Relaxed structures from a DFT study of CoF2 adsorbed on Co/Si-terminated CoSi(100)

They can include metastable forms and reference structures, such as a clean host or a free molecule. Learned potentials proposed many of the starting structures, and made any amorphous part.

A slab (Co49F2Si48, net moment 1.5 μB), relaxed in rev-vdW-DF2 with the first 48 atoms held:
99
Lattice="12.4992 0 0 -3.1248 9.3744 0 0 0 22.5" pbc="T T F"
Co 0 2.219 6
Co 6.25 2.219 6
Co 3.125 5.344 6
Co 9.374 5.344 6
Co 0 8.469 6
Co 6.25 8.469 6
Si 0.983 0 6.055
Si 7.232 0 6.055
Si 4.107 3.125 6.055
Si 10.357 3.125 6.055
Si 0.983 6.25 6.055
Si 7.232 6.25 6.055
Si 4.687 0.58 6.874
Si 10.937 0.58 6.874
Co 2.468 1.562 6.929
Co 8.718 1.562 6.929
Si 1.562 3.704 6.874
Si 7.812 3.704 6.874
Co -0.657 4.687 6.929
Co 5.593 4.687 6.929
Si -1.562 6.829 6.874
Si 4.687 6.829 6.874
Co 2.468 7.812 6.929
Co 8.718 7.812 6.929
Co 4.687 2.468 8.21
Co 10.937 2.468 8.21
Co 1.562 5.593 8.21
Co 7.812 5.593 8.21
Co -1.562 8.718 8.21
Co 4.687 8.718 8.21
Si 0.58 1.562 8.264
Si 6.829 1.562 8.264
Si 3.704 4.687 8.264
Si 9.954 4.687 8.264
Si 0.58 7.812 8.264
Si 6.829 7.812 8.264
Co 5.344 0 9.139
Co 11.594 0 9.139
Si 3.125 0.983 9.084
Si 9.374 0.983 9.084
Co 2.219 3.125 9.139
Co 8.469 3.125 9.139
Si 0 4.107 9.084
Si 6.25 4.107 9.084
Co -0.906 6.25 9.139
Co 5.344 6.25 9.139
Si 3.125 7.232 9.084
Si 9.374 7.232 9.084
Co 0.007 2.206 10.431
Co 6.256 2.229 10.431
Co 3.135 5.339 10.425
Co 9.403 5.342 10.411
Co 0.016 8.465 10.424
Co 6.265 8.461 10.434
Si 0.989 0.002 10.485
Si 7.231 0.009 10.49
Si 4.105 3.135 10.504
Si 10.36 3.115 10.489
Si 0.987 6.244 10.494
Si 7.249 6.231 10.457
Si 4.686 0.581 11.305
Co 2.475 1.535 11.313
Co 8.725 1.546 11.31
Si 1.568 3.687 11.304
Si 7.813 3.699 11.291
Co -0.635 4.649 11.305
Co 5.591 4.707 11.345
Si -1.533 6.812 11.296
Si 4.674 6.82 11.318
Co 2.478 7.795 11.301
Co 8.761 7.791 11.309
Si 10.95 0.558 11.351
Co 4.719 2.502 12.624
Co 10.955 2.473 12.615
Co 1.617 5.605 12.619
Co 7.875 5.599 12.572
Si 6.864 7.709 12.622
Co -1.514 8.726 12.603
Co 4.7 8.725 12.613
Si 6.843 1.57 12.85
Si 9.999 4.663 12.844
Si 0.609 7.803 12.849
Si 0.573 1.502 12.865
Si 3.744 4.675 12.881
Co 2.194 3.062 13.405
Co 8.431 3.135 13.409
Co -0.884 6.18 13.394
Co 2.197 9.342 13.415
Si 3.207 0.943 13.468
Si 9.349 1.059 13.514
Si 0.088 4.04 13.462
Si 6.328 4.091 13.481
Si 9.512 7.13 13.453
Si 3.153 7.221 13.454
Co 8.482 9.216 13.53
Co 5.323 6.217 13.558
Co 6.44 8.498 14.629
F 5.589 6.944 15.378
F 8.014 9.174 15.476

A slab (Co49F2Si48, net moment 2.6 μB), relaxed in rev-vdW-DF2 with the first 48 atoms held:
99
Lattice="12.4992 0 0 -3.1248 9.3744 0 0 0 22.5" pbc="T T F"
Co 0 2.219 6
Co 6.25 2.219 6
Co 3.125 5.344 6
Co 9.374 5.344 6
Co 0 8.469 6
Co 6.25 8.469 6
Si 0.983 0 6.055
Si 7.232 0 6.055
Si 4.107 3.125 6.055
Si 10.357 3.125 6.055
Si 0.983 6.25 6.055
Si 7.232 6.25 6.055
Si 4.687 0.58 6.874
Si 10.937 0.58 6.874
Co 2.468 1.562 6.929
Co 8.718 1.562 6.929
Si 1.562 3.704 6.874
Si 7.812 3.704 6.874
Co -0.657 4.687 6.929
Co 5.593 4.687 6.929
Si -1.562 6.829 6.874
Si 4.687 6.829 6.874
Co 2.468 7.812 6.929
Co 8.718 7.812 6.929
Co 4.687 2.468 8.21
Co 10.937 2.468 8.21
Co 1.562 5.593 8.21
Co 7.812 5.593 8.21
Co -1.562 8.718 8.21
Co 4.687 8.718 8.21
Si 0.58 1.562 8.264
Si 6.829 1.562 8.264
Si 3.704 4.687 8.264
Si 9.954 4.687 8.264
Si 0.58 7.812 8.264
Si 6.829 7.812 8.264
Co 5.344 0 9.139
Co 11.594 0 9.139
Si 3.125 0.983 9.084
Si 9.374 0.983 9.084
Co 2.219 3.125 9.139
Co 8.469 3.125 9.139
Si 0 4.107 9.084
Si 6.25 4.107 9.084
Co -0.906 6.25 9.139
Co 5.344 6.25 9.139
Si 3.125 7.232 9.084
Si 9.374 7.232 9.084
Co 0.019 2.217 10.43
Co 6.278 2.225 10.415
Co 3.133 5.338 10.43
Co 9.381 5.342 10.429
Co 0.011 8.473 10.424
Co 6.262 8.463 10.428
Si 0.983 0.002 10.496
Si 7.237 0.002 10.49
Si 4.112 3.13 10.466
Si 10.359 3.125 10.492
Si 0.983 6.25 10.486
Si 7.227 6.238 10.513
Si 4.706 0.569 11.29
Si 10.95 0.565 11.301
Co 8.748 1.53 11.307
Co 2.478 1.555 11.349
Si 1.575 3.689 11.334
Si 7.824 3.693 11.305
Co 5.619 4.647 11.332
Co -0.644 4.666 11.304
Si -1.558 6.819 11.301
Si 4.692 6.828 11.292
Co 2.478 7.8 11.31
Co 8.732 7.779 11.32
Co 4.776 2.474 12.547
Co 11.002 2.492 12.607
Co 1.594 5.619 12.606
Co -1.529 8.724 12.618
Co 4.728 8.751 12.611
Co 7.838 5.584 12.65
Si 0.612 1.555 12.832
Si 3.713 4.685 12.767
Si 6.878 1.568 12.854
Si 9.985 4.682 12.854
Si 0.63 7.779 12.852
Si 6.857 7.787 12.86
Si 3.197 0.815 13.437
Co 8.505 3.062 13.381
Co -0.914 6.209 13.414
Co 5.311 6.211 13.368
Co 8.468 9.324 13.407
Co 2.221 9.362 13.432
Si 9.486 0.938 13.462
Si 0.063 4.098 13.466
Si 3.205 7.209 13.466
Si 9.454 7.179 13.475
Co 2.223 3.085 13.553
Si 6.361 4.029 13.609
Co 4.171 2.26 14.793
F 5.854 3.701 15.216
F 2.71 3.224 15.515

A slab (Co49F2Si48, net moment 1.9 μB), relaxed in rev-vdW-DF2 with the first 48 atoms held:
99
Lattice="12.4992 0 0 -3.1248 9.3744 0 0 0 22.5" pbc="T T F"
Co 0 2.219 6
Co 6.25 2.219 6
Co 3.125 5.344 6
Co 9.374 5.344 6
Co 0 8.469 6
Co 6.25 8.469 6
Si 0.983 0 6.055
Si 7.232 0 6.055
Si 4.107 3.125 6.055
Si 10.357 3.125 6.055
Si 0.983 6.25 6.055
Si 7.232 6.25 6.055
Si 4.687 0.58 6.874
Si 10.937 0.58 6.874
Co 2.468 1.562 6.929
Co 8.718 1.562 6.929
Si 1.562 3.704 6.874
Si 7.812 3.704 6.874
Co -0.657 4.687 6.929
Co 5.593 4.687 6.929
Si -1.562 6.829 6.874
Si 4.687 6.829 6.874
Co 2.468 7.812 6.929
Co 8.718 7.812 6.929
Co 4.687 2.468 8.21
Co 10.937 2.468 8.21
Co 1.562 5.593 8.21
Co 7.812 5.593 8.21
Co -1.562 8.718 8.21
Co 4.687 8.718 8.21
Si 0.58 1.562 8.264
Si 6.829 1.562 8.264
Si 3.704 4.687 8.264
Si 9.954 4.687 8.264
Si 0.58 7.812 8.264
Si 6.829 7.812 8.264
Co 5.344 0 9.139
Co 11.594 0 9.139
Si 3.125 0.983 9.084
Si 9.374 0.983 9.084
Co 2.219 3.125 9.139
Co 8.469 3.125 9.139
Si 0 4.107 9.084
Si 6.25 4.107 9.084
Co -0.906 6.25 9.139
Co 5.344 6.25 9.139
Si 3.125 7.232 9.084
Si 9.374 7.232 9.084
Co 0.01 2.211 10.423
Co 6.255 2.221 10.428
Co 3.132 5.343 10.426
Co 9.404 5.329 10.412
Si 7.251 6.218 10.448
Co 0.012 8.466 10.428
Co 6.25 8.464 10.436
Si 0.986 0.001 10.489
Si 7.235 0.011 10.502
Si 4.104 3.135 10.498
Si 10.355 3.11 10.497
Si 0.982 6.249 10.494
Si 4.681 0.581 11.304
Si 10.945 0.558 11.325
Co 2.474 1.538 11.312
Si 1.564 3.691 11.303
Si 7.822 3.688 11.29
Co -0.637 4.655 11.309
Co 5.59 4.705 11.33
Si -1.545 6.811 11.305
Si 4.669 6.824 11.325
Co 2.477 7.799 11.305
Co 8.771 7.776 11.279
Co 8.746 1.522 11.376
Co 4.714 2.507 12.618
Co 10.971 2.464 12.609
Co 1.61 5.612 12.619
Co 7.868 5.608 12.565
Si 6.881 7.704 12.572
Co -1.53 8.73 12.612
Co 4.707 8.725 12.644
Si 6.832 1.552 12.783
Si 9.988 4.668 12.848
Si 0.599 7.806 12.846
Si 0.586 1.518 12.864
Si 3.737 4.68 12.86
Co 2.197 3.073 13.405
Co 8.412 3.141 13.382
Co -0.908 6.191 13.41
Co 2.19 9.349 13.423
Si 3.202 0.951 13.469
Si 0.081 4.05 13.466
Si 6.324 4.079 13.45
Co 5.333 6.198 13.543
Si 3.144 7.226 13.46
Si 9.47 7.168 13.483
Co 8.435 9.27 13.467
Si 9.524 1.086 13.771
Co 6.43 8.351 14.563
F 8.989 1.852 15.199
F 5.638 6.865 15.398

A slab (Co49F2Si48, net moment 1.9 μB), relaxed in rev-vdW-DF2 with the first 48 atoms held:
99
Lattice="12.4992 0 0 -3.1248 9.3744 0 0 0 22.5" pbc="T T F"
Co 0 2.219 6
Co 6.25 2.219 6
Co 3.125 5.344 6
Co 9.374 5.344 6
Co 0 8.469 6
Co 6.25 8.469 6
Si 0.983 0 6.055
Si 7.232 0 6.055
Si 4.107 3.125 6.055
Si 10.357 3.125 6.055
Si 0.983 6.25 6.055
Si 7.232 6.25 6.055
Si 4.687 0.58 6.874
Si 10.937 0.58 6.874
Co 2.468 1.562 6.929
Co 8.718 1.562 6.929
Si 1.562 3.704 6.874
Si 7.812 3.704 6.874
Co -0.657 4.687 6.929
Co 5.593 4.687 6.929
Si -1.562 6.829 6.874
Si 4.687 6.829 6.874
Co 2.468 7.812 6.929
Co 8.718 7.812 6.929
Co 4.687 2.468 8.21
Co 10.937 2.468 8.21
Co 1.562 5.593 8.21
Co 7.812 5.593 8.21
Co -1.562 8.718 8.21
Co 4.687 8.718 8.21
Si 0.58 1.562 8.264
Si 6.829 1.562 8.264
Si 3.704 4.687 8.264
Si 9.954 4.687 8.264
Si 0.58 7.812 8.264
Si 6.829 7.812 8.264
Co 5.344 0 9.139
Co 11.594 0 9.139
Si 3.125 0.983 9.084
Si 9.374 0.983 9.084
Co 2.219 3.125 9.139
Co 8.469 3.125 9.139
Si 0 4.107 9.084
Si 6.25 4.107 9.084
Co -0.906 6.25 9.139
Co 5.344 6.25 9.139
Si 3.125 7.232 9.084
Si 9.374 7.232 9.084
Co 0 2.215 10.436
Co 6.261 2.216 10.428
Co 3.135 5.335 10.423
Co 9.38 5.346 10.428
Co 0.03 8.454 10.412
Co 6.257 8.468 10.426
Si -2.123 9.343 10.448
Si 4.111 3.126 10.489
Si 10.36 3.136 10.502
Si 0.981 6.234 10.497
Si 7.229 6.26 10.498
Si 4.107 9.373 10.494
Si 4.705 0.561 11.305
Si 10.919 0.574 11.325
Co 2.522 1.526 11.279
Co 8.726 1.549 11.305
Si 1.571 3.683 11.325
Si 7.805 3.705 11.304
Co 5.599 4.663 11.312
Si -1.552 6.812 11.29
Si 4.688 6.816 11.303
Co 2.488 7.78 11.309
Co 8.715 7.83 11.331
Co -0.627 4.646 11.377
Si 0.632 1.454 12.572
Co 4.72 2.48 12.612
Co 10.956 2.476 12.644
Co 1.597 5.589 12.608
Co 7.838 5.632 12.618
Co -1.507 8.732 12.565
Co 4.735 8.736 12.62
Si 6.848 1.555 12.845
Si 9.955 4.675 12.781
Si 0.613 7.792 12.847
Si 3.711 4.643 12.864
Si 6.862 7.804 12.86
Co 8.439 3.099 13.424
Co 5.322 6.198 13.405
Co -0.962 6.265 13.383
Co 2.216 9.315 13.41
Si 3.22 0.918 13.483
Si 9.394 0.976 13.461
Co 2.187 3.021 13.467
Si 6.326 4.076 13.469
Si 3.205 7.175 13.466
Si 9.449 7.203 13.451
Co 8.457 9.322 13.543
Si 0.149 4.204 13.764
Co 0.18 2.096 14.563
F -0.383 4.972 15.192
F 11.888 0.611 15.4

A slab (Co49F2Si48, net moment 1.6 μB), relaxed in rev-vdW-DF2 with the first 48 atoms held:
99
Lattice="12.4992 0 0 -3.1248 9.3744 0 0 0 22.5" pbc="T T F"
Co 0 2.219 6
Co 6.25 2.219 6
Co 3.125 5.344 6
Co 9.374 5.344 6
Co 0 8.469 6
Co 6.25 8.469 6
Si 0.983 0 6.055
Si 7.232 0 6.055
Si 4.107 3.125 6.055
Si 10.357 3.125 6.055
Si 0.983 6.25 6.055
Si 7.232 6.25 6.055
Si 4.687 0.58 6.874
Si 10.937 0.58 6.874
Co 2.468 1.562 6.929
Co 8.718 1.562 6.929
Si 1.562 3.704 6.874
Si 7.812 3.704 6.874
Co -0.657 4.687 6.929
Co 5.593 4.687 6.929
Si -1.562 6.829 6.874
Si 4.687 6.829 6.874
Co 2.468 7.812 6.929
Co 8.718 7.812 6.929
Co 4.687 2.468 8.21
Co 10.937 2.468 8.21
Co 1.562 5.593 8.21
Co 7.812 5.593 8.21
Co -1.562 8.718 8.21
Co 4.687 8.718 8.21
Si 0.58 1.562 8.264
Si 6.829 1.562 8.264
Si 3.704 4.687 8.264
Si 9.954 4.687 8.264
Si 0.58 7.812 8.264
Si 6.829 7.812 8.264
Co 5.344 0 9.139
Co 11.594 0 9.139
Si 3.125 0.983 9.084
Si 9.374 0.983 9.084
Co 2.219 3.125 9.139
Co 8.469 3.125 9.139
Si 0 4.107 9.084
Si 6.25 4.107 9.084
Co -0.906 6.25 9.139
Co 5.344 6.25 9.139
Si 3.125 7.232 9.084
Si 9.374 7.232 9.084
Co 0.015 2.209 10.429
Co 6.261 2.228 10.429
Co 3.137 5.338 10.424
Co 9.4 5.344 10.424
Co 0.015 8.461 10.424
Co 6.26 8.464 10.423
Si 7.227 0.007 10.472
Si 4.106 3.129 10.502
Si 10.365 3.122 10.487
Si 0.988 6.24 10.498
Si 7.245 6.239 10.482
Si -2.139 9.367 10.497
Si 4.689 0.568 11.304
Si 10.96 0.577 11.321
Co 2.478 1.524 11.318
Co 8.726 1.556 11.284
Si 1.577 3.684 11.306
Si 7.824 3.705 11.299
Co -0.624 4.649 11.31
Co 5.599 4.688 11.338
Si -1.537 6.812 11.298
Si 4.683 6.802 11.333
Co 2.483 7.782 11.312
Co 8.744 7.803 11.324
Co 4.72 2.483 12.616
Co 10.968 2.478 12.61
Co 1.636 5.605 12.623
Co 7.881 5.604 12.602
Si 6.794 7.823 12.649
Co -1.522 8.707 12.619
Co 4.7 8.755 12.578
Si 6.853 1.553 12.841
Si 10.002 4.65 12.839
Si 0.584 1.498 12.873
Si 3.759 4.671 12.885
Si 0.612 7.793 12.853
Si 9.392 0.978 13.446
Co 2.208 3.056 13.404
Co 8.456 3.085 13.414
Co -0.876 6.17 13.396
Co 2.212 9.323 13.41
Si 3.211 0.924 13.471
Si 0.107 4.041 13.461
Si 6.353 4.033 13.457
Si 9.511 7.101 13.491
Si 3.215 7.209 13.471
Co 8.386 9.297 13.526
Co 5.386 6.168 13.555
Co 7.571 7.335 14.661
F 6.01 6.498 15.399
F 8.264 8.871 15.529
